Relaxed crystal structures

Cu16O7 (I-43m), relaxed in r2SCAN:
{"group": "I-43m", "cell": {"a": 8.305}, "sites": [["Cu", "8c", 0.102, 0.102, 0.102], ["Cu", "24g", 0.1302, 0.1302, 0.6235], ["O", "6b", 0, 0.5, 0.5], ["O", "8c", 0.2345, 0.2345, 0.2345]]}

Cu3O (P42/nnm), relaxed in r2SCAN:
{"group": "P4_2/nnm", "origin": 1, "cell": {"a": 4.043, "c": 11.83}, "sites": [["Cu", "4e", 0.25, 0.25, 0.25], ["Cu", "8m", 0.2111, 0.2111, 0.9282], ["O", "4g", 0, 0, 0.3471]]}

Cu2O (P6422), relaxed in r2SCAN:
{"group": "P6_422", "cell": {"a": 5.76, "c": 3.779}, "sites": [["Cu", "6i", 0.2125, 0.425, 0], ["O", "3c", 0.5, 0, 0]]}

Cu2O3 (I-4m2), relaxed in r2SCAN:
{"group": "I-4m2", "cell": {"a": 2.805, "c": 13.975}, "sites": [["Cu", "4f", 0, 0.5, 0.0935], ["O", "2a", 0, 0, 0], ["O", "4e", 0, 0, 0.1748]]}
